Relaxed crystal structures

NaInCl3 (R3), relaxed in r2SCAN:
{"group": "R3", "cell": {"a": 7.004, "c": 19.34}, "sites": [["Na", "3a", 0, 0, 0], ["Na", "3a", 0, 0, 0.4809], ["In", "3a", 0, 0, 0.1956], ["In", "3a", 0, 0, 0.6737], ["Cl", "9b", -0.0003, 0.3046, 0.7432], ["Cl", "9b", 0.0438, 0.7398, 0.5903]]}

NaInCl3 (P21), relaxed in r2SCAN:
{"group": "P2_1", "cell": {"a": 6.87, "b": 7.352, "c": 10.187, "beta": 89.87}, "sites": [["In", "2a", 0.7412, 0, 0.7356], ["Na", "2a", 0.7654, 0.0053, 0.2516], ["In", "2a", 0.2842, 0.9272, 1.0033], ["Na", "2a", 0.2338, 0.0865, 0.5114], ["Cl", "2a", 0.8381, 0.0116, 0.9772], ["Cl", "2a", 0.6218, 0.9548, 0.5037], ["Cl", "2a", 0.4348, 0.1791, 0.7848], ["Cl", "2a", 0.0439, 0.8225, 0.6779], ["Cl", "2a", 0.9152, 0.2937, 0.681], ["Cl", "2a", 0.5673, 0.7046, 0.7901]]}
